Relaxed structures from a DFT study of an O vacancy near the interface of SiO2 on Si3N4

They can include metastable forms and reference structures, such as a clean host or a free molecule. Learned potentials proposed many of the starting structures, and made any amorphous part.

A periodic cell (H22N162O149Si194, charge -2), relaxed in HSE06:
527
Lattice="11.3 11.3 0 -11.3 11.3 0 0.0291 0.0511 25.4063" pbc="T T T"
O -5.002 10.146 0.144
O 6.297 10.157 0.143
Si 6.856 8.633 0.23
Si -4.432 8.628 0.261
Si -8.091 9.738 0.303
Si 3.209 9.736 0.313
O -0.801 10.592 0.336
O 10.485 10.596 0.333
O -2.308 17.221 0.349
O -2.368 5.961 0.424
N 1.787 6.474 0.354
N -0.583 7.871 0.449
N 1.785 17.781 0.351
N -0.59 19.18 0.428
Si -1.682 2.251 0.69
Si -1.672 13.557 0.7
O 5 5.935 0.796
N -7.112 8.386 0.82
N 4.188 8.376 0.814
O -0.211 2.918 0.9
N 1.673 9.271 0.887
O 4.952 17.253 0.858
N 1.67 20.574 0.875
O -0.224 14.253 0.958
Si 1.168 2.013 1.056
N -7.527 11.153 1.083
N 3.774 11.15 1.099
Si 1.144 13.326 1.067
Si -5.174 16.106 1.079
Si 6.079 16.128 1.152
N -2.994 3.108 1.32
Si 3.476 3.84 1.334
Si -5.797 10.916 1.283
Si 5.507 10.921 1.291
N -3.005 14.401 1.296
Si 3.461 15.136 1.346
Si -1.304 6.635 1.434
Si -1.301 17.925 1.399
N -5.034 12.344 1.616
N 6.262 12.351 1.634
O 2.55 2.559 1.707
O 2.546 13.842 1.687
N -6.212 14.824 1.728
N -4.677 7.972 1.848
N 6.626 7.971 1.82
N -2.04 12.178 1.834
N 9.255 12.176 1.849
N 5.064 14.828 1.774
Si -0.683 11.133 1.893
Si 10.611 11.137 1.89
N -0.112 5.512 2.01
Si 1.512 6.139 1.972
N -0.109 16.816 1.998
Si 1.51 17.443 1.971
Si -3.529 12.903 2.079
Si 7.772 12.91 2.095
N 0.676 0.885 2.216
N 0.673 12.186 2.222
N 2.708 4.974 2.338
N 2.688 16.266 2.345
Si -6.274 8.428 2.383
Si 5.032 8.421 2.37
N -4.188 16.589 2.426
N -4.21 5.293 2.478
Si 1.3 9.197 2.58
Si 1.298 20.5 2.571
Si -5.784 13.464 2.717
Si 5.512 13.46 2.746
Si -3.272 3.904 2.825
N -6.102 10.068 2.802
N 5.206 10.059 2.804
Si -3.269 15.199 2.806
N -2.153 7.128 2.923
N -0.32 9.778 2.863
Si -7.552 11.029 2.875
Si 3.756 11.02 2.892
Si -3.907 18.231 2.943
N -2.153 18.415 2.89
H -1.032 20.359 2.941
N -0.322 21.076 2.852
Si -3.907 6.938 2.977
H -1.031 9.063 2.962
N 1.464 7.548 3.082
N 1.468 18.85 3.079
N -4.23 13.851 3.413
N 7.068 13.854 3.43
Si -0.327 4.625 3.468
H 3.628 6.886 3.464
N -8.921 10.189 3.501
N 2.382 10.184 3.517
Si -0.327 15.92 3.45
H 3.62 18.196 3.476
N -6.999 12.574 3.613
N 4.303 12.562 3.647
N 0.868 3.43 3.742
N -6.899 7.493 3.695
N 4.405 7.489 3.682
N 0.865 14.723 3.745
N -1.812 15.147 3.736
Si 0.706 1.697 3.824
N -1.815 3.856 3.757
Si 2.373 4.242 3.846
Si 0.704 12.991 3.834
Si 2.366 15.54 3.858
H -1.567 1.896 4.109
H -1.577 13.158 4.118
N -0.837 1.287 4.442
Si -1.647 6.718 4.55
N -0.834 12.568 4.455
Si -1.646 18.019 4.524
N -4.479 7.397 4.597
N 6.827 7.379 4.567
N -0.142 17.296 4.635
N 2.416 5.67 4.724
N -0.14 5.999 4.65
Si 1.344 6.921 4.728
N 2.412 16.967 4.735
Si 1.34 18.219 4.725
N -9.34 12.441 4.89
N 1.954 12.438 4.907
N 3.425 3.524 4.987
N 3.419 14.821 4.996
N -2.876 5.562 5.114
Si -9.411 10.717 5.091
Si 1.897 10.712 5.106
Si -7.776 13.16 5.085
Si 3.517 13.158 5.115
N -2.858 16.854 5.109
Si -6.063 7.207 5.167
Si 5.246 7.204 5.151
H -3.863 13.749 5.203
H 7.423 13.765 5.214
Si -2.275 4.034 5.475
Si -2.262 15.32 5.457
N 0.335 10.394 5.682
N 0.322 21.715 5.66
Si -1.004 11.59 5.788
Si 10.282 11.614 5.775
N -2.036 19.085 5.829
Si -3.519 6.854 5.933
N -2.031 7.767 5.865
Si -3.512 18.152 5.91
Si 3.312 4.992 5.952
N 4.875 5.662 6.002
N -3.21 13.996 5.954
N 8.068 14.017 5.97
Si 3.305 16.285 5.964
N 4.866 16.958 6.017
N 1.863 7.701 6.209
N -8.231 10.128 6.218
N 3.085 10.142 6.233
N 1.849 18.99 6.212
N -2.365 10.66 6.269
N 8.92 10.687 6.267
H -0.472 5.037 6.391
H -5.739 10.642 6.385
H 5.561 10.673 6.42
H -0.459 16.309 6.388
N 5.073 8.274 6.54
N -6.247 8.267 6.557
N -7.092 12.809 6.632
N -1.147 4.339 6.677
N 4.176 12.832 6.687
N -1.124 15.597 6.66
Si -7.955 8.516 6.8
Si 3.365 8.521 6.79
Si -1.998 9.071 6.91
Si -7.008 11.11 6.935
Si -2.003 20.39 6.88
Si 4.289 11.129 6.973
N -0.568 0.854 7.307
N -0.555 12.132 7.323
N 2.286 5.179 7.354
N -4.306 6.549 7.4
Si 0.362 10.617 7.392
N 2.276 16.455 7.37
Si -5.496 16.566 7.415
Si 5.789 16.565 7.433
N -4.292 17.857 7.381
Si 0.353 21.943 7.369
Si -3.813 13.773 7.543
Si 7.476 13.79 7.561
N -5.215 14.838 7.61
Si 1.842 6.795 7.743
N -3.612 9.15 7.727
N 7.703 9.164 7.728
Si -3.316 10.884 7.731
N 6.065 14.839 7.652
Si 1.825 18.08 7.739
Si 6.338 8.138 7.841
Si 7.991 10.9 7.753
Si -4.983 8.129 7.852
N -4.494 12.154 7.876
N 6.801 12.171 7.914
N -0.54 20.583 7.931
N -0.537 9.266 7.966
Si -6.603 13.83 8.023
N -9.663 11.513 8.11
N 1.644 11.485 8.144
Si 4.681 13.843 8.092
N 0.592 3.163 8.243
Si -1.041 15.073 8.25
Si -1.039 3.801 8.258
N 3.183 7.694 8.314
N 0.593 14.436 8.276
N 3.161 18.974 8.32
Si 0.54 1.499 8.4
Si 0.546 12.772 8.421
N -2.365 2.719 8.511
N -2.361 13.989 8.514
Si 1.972 4.06 8.601
Si 1.959 15.354 8.636
N -7.081 10.825 8.658
N 4.227 10.838 8.696
N 4.918 5.541 8.827
N -8.025 14.365 8.781
N 4.896 16.831 8.846
N 0.601 6.938 8.944
N 3.269 14.38 8.886
N 0.575 18.246 8.925
N -2.42 11.147 9.165
N 8.886 11.174 9.187
Si -5.631 11.648 9.193
Si 5.674 11.668 9.235
Si 0.245 8.584 9.322
Si 0.246 19.908 9.283
Si 4.323 7.018 9.426
N 5.638 8.152 9.447
Si 2.606 10.947 9.437
Si -8.704 10.979 9.406
Si 4.292 18.304 9.44
N -5.693 8.135 9.45
N -1.058 4.855 9.607
Si -1.873 12.727 9.591
Si 9.425 12.767 9.591
N -6.188 13.145 9.626
N -1.077 16.148 9.582
H -6.046 16.263 9.588
H 5.266 16.273 9.605
N 5.101 13.154 9.706
N 1.696 20.851 9.829
N 1.698 9.531 9.87
N -0.195 1.278 9.955
N -0.189 12.529 9.977
N 1.747 4.817 10.14
H -1.915 16.108 10.14
H -1.869 4.772 10.2
Si 0.282 5.722 10.216
N 1.709 16.131 10.159
Si 0.243 17.041 10.193
N -4.829 10.627 10.256
N 6.486 10.652 10.289
Si -7.707 13.605 10.329
Si 3.573 13.589 10.422
N -8.869 12.317 10.613
Si -3.243 11.139 10.657
Si 8.068 11.196 10.685
N 2.43 12.274 10.666
Si -5.441 9.129 10.83
Si 5.892 9.14 10.837
N -0.373 8.643 10.919
N -0.39 19.994 10.866
N 3.894 6.503 11.005
N -2.819 12.822 10.998
N 8.46 12.887 10.986
N 3.864 17.783 11.031
H -2.499 18.365 11.021
H -2.471 7 11.09
Si 2.986 5.015 11.315
Si 0.667 0.907 11.379
Si 0.69 12.112 11.378
Si 2.925 16.318 11.355
Si 1.179 20.536 11.438
Si 1.205 9.168 11.478
N -7.473 14.823 11.532
N 3.675 14.773 11.714
Si -1.323 18.859 11.749
Si -1.297 7.496 11.819
N -0.143 17.557 11.816
N -0.086 6.22 11.853
O -4.259 8.691 11.881
O 7.081 8.753 11.904
N -6.843 9.171 11.879
N 4.497 9.166 11.899
N -10.327 10.703 12.229
N -2.57 10.659 12.177
N 8.736 10.771 12.225
Si -7.551 7.645 12.302
Si 3.799 7.621 12.307
N 1 10.636 12.281
N 2.074 7.974 12.39
N 2.025 19.311 12.356
Si -2.141 12.354 12.48
Si 9.133 12.491 12.501
N -0.486 1.646 12.577
N -0.458 12.824 12.6
O 2.301 5.382 12.748
O -5.513 16.104 12.774
O 2.213 16.715 12.771
Si 1.211 6.561 12.945
Si 1.14 17.926 12.91
Si -3.853 9.871 12.97
Si 7.475 9.944 12.989
N -5.188 10.998 12.975
N 6.117 11.06 13.019
Si -6.5 14.788 13.003
O 5.588 16.051 12.984
O -5.471 13.557 13.074
Si 4.645 10.229 13.307
Si -6.704 10.257 13.278
Si 4.537 14.826 13.266
N -1.659 19.496 13.299
N -1.691 8.106 13.373
O -8.051 11.134 13.463
O 3.295 11.105 13.524
H -1.103 20.325 13.478
H -1.065 8.858 13.639
O 5.438 13.539 13.572
N 4.693 7.033 13.728
O -3.102 12.747 13.729
O 8.075 12.936 13.679
N -6.69 7.078 13.751
Si 1.742 10.689 13.816
Si -9.618 10.782 13.789
Si -4.697 12.401 13.836
O -3.891 6.762 13.877
Si 6.543 12.443 13.945
Si -5.228 17.262 13.857
O -3.792 18.079 13.879
O 1.56 2.847 13.967
Si -5.335 5.996 13.95
Si 0.256 1.955 14.105
Si 0.152 13.121 14.151
O 1.22 14.323 14.192
O -7.318 14.706 14.348
O 0.874 6.845 14.508
O 0.795 18.193 14.478
Si -2.844 19.261 14.512
Si -2.926 7.916 14.557
N -3.756 9.434 14.631
N 7.611 9.455 14.634
O -10.548 11.777 14.594
O 0.954 11.804 14.649
O 3.609 15.008 14.623
O 1.518 20.716 14.612
O 1.574 9.355 14.663
N 4.89 9.518 14.872
N -6.49 9.579 14.865
O -0.835 2.446 15.171
Si 4.548 7.888 15.229
Si -6.865 7.971 15.228
O -0.998 13.434 15.217
O -5.047 16.447 15.257
Si 2.595 3.225 15.362
O -5.17 5.264 15.392
O -4.96 11.872 15.364
Si 2.257 14.563 15.428
Si 1.47 19.343 15.428
Si 1.56 7.954 15.491
O 6.411 11.824 15.452
Si -5.05 10.231 15.585
Si 6.316 10.181 15.603
O 3.094 7.616 15.846
O 2.978 18.937 15.806
O -2.137 19.08 15.949
O -2.33 7.733 16.024
O -8.652 12.805 16.032
O 5.687 7.377 16.29
O 2.434 13.165 16.276
O -5.817 7.487 16.371
O 1.537 15.651 16.442
Si -4.923 17.241 16.655
Si -0.75 2.267 16.792
Si -5.142 6.072 16.793
Si -1.039 13.285 16.816
O -0.756 17.108 16.832
O 0.801 8.297 16.861
O 0.754 19.545 16.851
O -1.244 5.608 17.008
O 0.161 0.968 17.143
O 6.189 9.945 17.208
O -5.156 10.041 17.203
Si -9.524 12.141 17.215
O -2.528 12.857 17.194
O 9.005 13.266 17.198
Si -1.968 18.099 17.22
O 0.106 12.274 17.312
O -3.428 17.384 17.275
Si -2.21 6.788 17.35
Si 1.71 12.185 17.403
Si 0.231 15.964 17.393
O -0.058 3.473 17.511
O -9.311 10.505 17.49
O 1.989 10.575 17.507
O -0.714 14.677 17.527
Si 0.304 5.123 17.62
O -3.759 6.312 17.558
O -5.755 16.416 17.717
O 5.285 16.459 17.76
Si 1.202 9.259 18.102
Si 1.196 20.537 18.078
O -6.533 14.063 18.34
O 4.641 14.148 18.404
Si 5.953 10.851 18.537
O 7.029 12.021 18.464
Si 8.078 13.232 18.487
Si -5.464 10.797 18.613
O -9.021 12.879 18.585
Si -3.309 13.098 18.579
O 7.222 14.612 18.57
O -1.763 7.629 18.681
O -0.21 9.737 18.745
O 4.501 11.545 18.707
O -4.439 12.007 18.727
O -3.98 14.568 18.651
Si -5.475 15.21 18.729
Si 5.76 15.268 18.73
O -1.641 18.804 18.661
O -0.216 20.992 18.737
O -6.906 11.478 18.806
O 2.289 12.841 18.77
O 0.623 16.372 18.894
Si -7.499 12.976 19.048
Si 3.855 12.957 19.143
O 2.058 8.424 19.215
O 2.044 19.641 19.173
O -0.208 5.225 19.27
Si -1.316 20.139 19.547
Si -1.342 8.906 19.555
O 8.572 9.566 19.797
O -2.714 9.703 19.842
O -2.244 12.794 19.751
O 9.008 12.909 19.767
O -5.25 9.836 19.918
O 6.084 9.945 19.882
O 3.819 6.621 20.197
O -5.606 15.936 20.164
O 5.742 15.966 20.183
O 3.817 17.871 20.235
Si 2.464 7.482 20.486
Si 0.742 16.25 20.495
Si 2.472 18.762 20.473
O -7.513 13.511 20.575
O 1.635 3.887 20.706
Si 0.502 5.071 20.653
O 3.941 13.394 20.7
O 1.843 15.092 20.74
Si 7.373 9.865 20.849
Si -3.945 9.87 20.881
O 1.3 17.717 20.941
O 1.302 6.476 21.008
Si 4.776 5.621 21.052
O -0.701 8.783 21.061
Si 4.829 16.926 21.094
O -0.688 20.055 21.06
Si -2.364 12.293 21.281
Si 8.951 12.331 21.263
O -0.65 15.827 21.273
Si 2.962 3.307 21.41
O 7.668 11.335 21.509
Si 3.144 14.533 21.519
O -3.682 11.351 21.553
O 10.224 11.383 21.597
O -0.703 4.668 21.711
O 2.864 8.49 21.722
O -1.095 11.384 21.686
O 2.834 19.765 21.708
O 3.86 4.58 21.894
O -5.531 6.547 22.007
O 5.744 6.504 21.992
O -4.037 8.709 22.025
O 7.204 8.712 21.982
O 3.995 15.838 21.971
O -2.363 13.719 22.063
O 8.927 13.695 22.14
Si -0.477 21.284 22.127
Si -0.479 9.97 22.158
O -10.202 10.286 22.388
O 1.094 10.286 22.407
Si -1.27 14.856 22.455
Si -1.323 3.527 22.663
O -8.743 13.776 22.723
O 2.66 13.762 22.831
Si -4.49 7.395 22.888
Si 6.764 7.4 22.851
Si -9.136 9.217 22.958
Si 2.173 9.22 22.967
O -0.026 13.997 23.007
O -0.095 2.623 23.181
O -3.24 6.437 23.311
O -3.245 17.796 23.263
O -1.182 9.446 23.517
O -1.184 20.786 23.494
Si 1.384 2.918 23.699
Si 1.399 14.243 23.682
O -1.972 15.658 23.681
O 1.43 4.593 23.803
O 1.27 8.158 23.806
O 1.453 15.92 23.766
O 1.262 19.453 23.794
O -2.078 4.221 23.922
O 3.659 6.544 24.02
O 3.679 17.845 24.031
O -8.094 9.825 24.059
O 3.206 9.84 24.073
N -5.184 7.776 24.418
N 6.091 7.796 24.384
Si -2.984 16.68 24.42
Si -3.036 5.361 24.521
Si 2.528 5.495 24.59
Si 2.539 16.806 24.596
H -1.76 13.13 24.732
H 9.471 13.062 24.757
O 1.595 1.871 24.925
O 1.488 13.193 24.915
O -4.383 16.068 25.018
O -4.453 4.787 25.093
Si 4.692 7.17 25.135
Si -1.343 9.27 25.103
Si -1.353 20.582 25.081
O 3.369 4.245 25.194
Si -6.599 7.172 25.159
O 3.355 15.543 25.205
O 8.43 8.892 25.346
Si 1.071 7.993 25.391
O -2.86 8.902 25.391
Si 1.065 19.299 25.382
